Relaxed surfaces of Sr2ScO3Cl (P-421m)

Miller indices refer to the conventional cell with roughly a = 5.7 Å, c = 14.1 Å. A slab's termination, or an adsorbate's site, needn't be the most stable one. Unless it was free, the lattice is the bulk crystal's, which may come from another functional.

A (001) slab (4 Cl, 12 O, 4 Sc and 8 Sr atoms), relaxed in r2SCAN+rVV10:
28
Lattice="5.7612 0 0 0 5.7612 0 0 0 27.3127" pbc="T T F"
Cl 4.303 1.422 7.657
Cl 1.459 4.339 7.657
Sr 1.441 1.44 8.786
Sr 4.32 4.321 8.786
O 0 0 10.335
O 0 2.881 10.255
O 2.881 2.881 10.335
O 2.881 0 10.41
Sc 4.326 1.445 10.648
Sc 1.435 4.316 10.648
Sr 1.383 1.498 12.317
Sr 4.378 4.263 12.317
O 4.457 1.576 12.617
O 1.305 4.185 12.617
O 1.576 1.305 14.696
O 4.185 4.457 14.696
Sr 4.263 1.383 14.996
Sr 1.498 4.378 14.996
Sc 1.445 1.435 16.664
Sc 4.316 4.326 16.664
O 0 2.881 16.903
O 0 0 16.978
O 2.881 2.881 16.978
O 2.881 0 17.058
Sr 4.321 1.441 18.527
Sr 1.44 4.32 18.527
Cl 1.422 1.459 19.656
Cl 4.339 4.303 19.656
